Relaxed structures: Fm-3m Au(111) on Pnma ScAlO3(110)

6 cells of Au(111) on 1 of ScAlO3(110), with [1-21] along [001]; the film is strained by +1.8% and −2.2% in the plane and +0.2% along its normal. The learned potential PET-MAD placed the film on the substrate, for up to three pairs of terminations. DFT then relaxed up to 6 Å on each side of the interface, with the rest of the substrate held and the rest of the film rigid, and the same atoms of each slab alone.

The interface (Al18Au30O54Sc18), relaxed in r2SCAN+rVV10:
120
Lattice="4.9255 0 0 0 8.8816 0 0 0 44.8" pbc="T T F"
O 2.222 8.846 6.833
Sc 2.658 1.879 7.017
O 4.632 1.795 7.179
O 3.269 3.928 7.45
Al 4.838 3.369 8.173
Al 2.444 7.834 8.203
O 1.549 2.369 8.668
O 0.601 4.911 8.806
Sc 0.146 0.689 8.901
O 3.297 6.521 9.01
O 0.899 7.657 9.072
Sc 2.523 4.582 9.227
O 3.107 0.279 9.292
O 4.035 2.71 9.672
Al 4.898 6.27 9.981
Al 2.482 1.861 10.254
O 0.993 0.883 10.76
O 1.874 3.455 11.011
Sc 2.352 7.919 10.964
O 3.973 5.014 11.117
O 1.473 6.071 11.2
O 4.327 7.622 11.355
Sc 4.834 3.153 11.542
O 3.418 1.281 11.733
Al 2.46 4.788 12.207
Al 4.923 0.325 12.262
O 1.522 8.266 12.816
Sc 0.104 6.443 13.01
O 0.585 1.919 13.123
O 3.404 3.487 13.282
O 0.941 4.528 13.327
O 3.048 6.096 13.487
Sc 2.567 1.573 13.6
O 3.984 8.63 13.793
Al 0 3.24 14.361
Al 2.463 7.68 14.361
O 0.941 6.73 14.929
Sc 2.359 4.907 15.122
O 1.878 0.383 15.235
O 3.984 1.951 15.394
O 1.522 2.992 15.44
O 4.34 4.56 15.599
Sc 4.822 0.036 15.712
O 3.404 7.094 15.905
Al 2.463 1.703 16.473
Al 0 6.144 16.473
O 1.522 5.194 17.041
Sc 0.104 3.37 17.234
O 0.585 7.729 17.348
O 3.404 0.415 17.507
O 0.941 1.456 17.552
O 3.048 3.023 17.711
Sc 2.567 7.382 17.825
O 3.984 5.558 18.018
Al 0 0.167 18.585
Al 2.463 4.608 18.585
O 0.941 3.658 19.153
Sc 2.359 1.834 19.346
O 1.878 6.193 19.46
O 3.984 7.76 19.619
O 1.522 8.802 19.664
O 4.34 1.488 19.824
Sc 4.822 5.846 19.937
O 3.404 4.022 20.13
Al 0.003 3.079 20.688
Al 2.464 7.498 20.736
O 1.513 2.129 21.221
Sc 0.089 0.255 21.409
O 0.597 4.664 21.588
O 3.445 6.212 21.744
O 0.952 7.269 21.83
O 3.049 8.83 21.932
Sc 2.568 4.353 21.985
O 3.941 2.509 22.195
Al 2.448 1.538 22.71
Al 0.02 6.003 22.967
O 0.891 0.691 23.282
O 1.828 3.13 23.648
Sc 2.392 7.687 23.69
O 4.032 4.616 23.872
O 1.625 5.748 23.935
Sc 4.795 2.697 24.061
O 4.314 7.353 24.124
O 3.388 0.997 24.292
Al 2.491 4.451 24.741
Al 0.061 0.011 24.772
O 1.618 8.307 25.462
O 0.332 1.61 25.756
Sc 2.29 1.369 26.005
O 2.756 3.393 26.08
Au 2.975 6.407 28.334
Au 0.51 7.829 28.298
Au 0.471 1.915 28.449
Au 2.958 3.488 28.378
Au 0.502 4.959 28.364
Au 2.988 0.369 28.488
Au 1.229 0.413 30.794
Au 3.682 1.936 30.782
Au 1.234 3.404 30.752
Au 3.703 4.867 30.754
Au 1.26 6.359 30.771
Au 3.73 7.802 30.822
Au 4.455 0.415 33.147
Au 1.992 1.895 33.147
Au 4.455 3.375 33.147
Au 1.992 4.855 33.147
Au 4.455 6.336 33.147
Au 1.992 7.816 33.147
Au 2.802 0.41 35.523
Au 0.339 1.89 35.523
Au 2.802 3.37 35.523
Au 0.339 4.851 35.523
Au 2.802 6.331 35.523
Au 0.339 7.811 35.523
Au 1.15 0.41 37.958
Au 3.613 1.891 37.958
Au 1.15 3.371 37.958
Au 3.613 4.851 37.958
Au 1.15 6.332 37.958
Au 3.613 7.812 37.958

The strained slab of Fm-3m Au(111) alone (Au30), relaxed in r2SCAN+rVV10:
30
Lattice="4.9255 0 0 0 8.8816 0 0 0 23.04" pbc="T T F"
Au 2.983 0.389 6.774
Au 0.52 1.869 6.774
Au 2.983 3.349 6.774
Au 0.52 4.83 6.774
Au 2.983 6.31 6.774
Au 0.52 7.79 6.774
Au 1.284 0.391 9.163
Au 3.746 1.871 9.163
Au 1.284 3.352 9.163
Au 3.746 4.832 9.163
Au 1.284 6.312 9.163
Au 3.746 7.792 9.163
Au 4.509 0.394 11.524
Au 2.046 1.874 11.524
Au 4.509 3.355 11.524
Au 2.046 4.835 11.524
Au 4.509 6.315 11.524
Au 2.046 7.795 11.524
Au 2.856 0.389 13.901
Au 0.394 1.869 13.901
Au 2.856 3.35 13.901
Au 0.394 4.83 13.901
Au 2.856 6.31 13.901
Au 0.394 7.79 13.901
Au 1.204 0.39 16.336
Au 3.667 1.87 16.336
Au 1.204 3.35 16.336
Au 3.667 4.831 16.336
Au 1.204 6.311 16.336
Au 3.667 7.791 16.336

The interface (Al18Au30O54Sc18), relaxed in r2SCAN+rVV10:
120
Lattice="4.9255 0 0 0 8.8816 0 0 0 44.8" pbc="T T F"
O 1.853 6.829 6.921
Sc 0.083 6.394 7.415
O 4.201 8.263 7.364
O 3.869 4.434 7.511
Al 2.651 7.757 8.173
Al 0.103 3.493 8.406
O 1.282 2.21 8.517
Sc 0.035 0.516 8.893
O 0.82 5.021 9.023
O 3.518 6.539 9.232
Sc 2.766 4.671 9.329
O 1.039 7.615 9.287
O 2.977 0.311 9.365
O 3.895 2.799 9.622
Al 2.361 1.868 10.186
Al 0.09 6.303 10.298
O 0.885 0.933 10.83
O 1.83 3.464 11.025
Sc 2.368 8.005 11.05
O 4.013 4.973 11.242
O 1.533 6.104 11.404
O 4.342 7.624 11.497
Sc 4.799 3.058 11.613
O 3.37 1.282 11.788
Al 2.453 4.769 12.322
Al 4.916 0.327 12.366
O 1.522 8.266 12.927
Sc 0.104 6.443 13.12
O 0.585 1.919 13.233
O 3.404 3.487 13.392
O 0.941 4.528 13.438
O 3.048 6.096 13.597
Sc 2.567 1.573 13.71
O 3.984 8.63 13.903
Al 0 3.24 14.471
Al 2.463 7.68 14.471
O 0.941 6.73 15.039
Sc 2.359 4.907 15.232
O 1.878 0.383 15.345
O 3.984 1.951 15.505
O 1.522 2.992 15.55
O 4.34 4.56 15.709
Sc 4.822 0.036 15.822
O 3.404 7.094 16.016
Al 2.463 1.703 16.583
Al 0 6.144 16.583
O 1.522 5.194 17.151
Sc 0.104 3.37 17.344
O 0.585 7.729 17.458
O 3.404 0.415 17.617
O 0.941 1.456 17.662
O 3.048 3.023 17.822
Sc 2.567 7.382 17.935
O 3.984 5.558 18.128
Al 0 0.167 18.696
Al 2.463 4.608 18.696
O 0.941 3.658 19.263
Sc 2.359 1.834 19.457
O 1.878 6.193 19.57
O 3.984 7.76 19.729
O 1.522 8.802 19.775
O 4.34 1.488 19.934
Sc 4.822 5.846 20.047
O 3.404 4.022 20.24
Al 0.011 3.076 20.802
Al 2.467 7.518 20.84
O 1.561 2.126 21.376
Sc 0.121 0.348 21.563
O 0.579 4.662 21.671
O 3.383 6.192 21.785
O 0.903 7.31 21.921
Sc 2.554 4.273 22.105
O 3.09 8.819 22.135
O 4.044 2.458 22.334
Al 4.83 5.977 22.897
Al 2.563 1.529 22.982
O 1.02 0.616 23.539
O 1.932 3.082 23.791
O 3.87 4.635 23.848
Sc 2.191 7.617 23.8
O 1.409 5.743 23.942
O 4.13 7.258 24.191
Sc 4.879 2.859 24.275
O 3.641 1.181 24.625
Al 4.844 8.801 24.807
Al 2.295 4.506 24.942
O 1.169 7.866 25.588
O 0.747 4.046 25.797
Sc 0.025 5.963 25.844
O 3.093 5.443 26.185
Au 0.657 0.97 28.223
Au 3.123 2.381 28.306
Au 3.141 8.426 28.277
Au 0.659 3.855 28.355
Au 3.088 5.418 28.449
Au 0.652 6.972 28.431
Au 3.916 0.988 30.747
Au 1.441 2.454 30.721
Au 3.893 3.932 30.721
Au 1.407 5.42 30.739
Au 3.871 6.926 30.75
Au 1.451 8.428 30.753
Au 2.2 1.001 33.105
Au 4.663 2.481 33.105
Au 2.2 3.961 33.105
Au 4.663 5.442 33.105
Au 2.2 6.922 33.105
Au 4.663 8.402 33.105
Au 0.547 0.996 35.482
Au 3.01 2.476 35.482
Au 0.547 3.956 35.482
Au 3.01 5.437 35.482
Au 0.547 6.917 35.482
Au 3.01 8.397 35.482
Au 3.821 0.997 37.917
Au 1.358 2.477 37.917
Au 3.821 3.957 37.917
Au 1.358 5.438 37.917
Au 3.821 6.918 37.917
Au 1.358 8.398 37.917
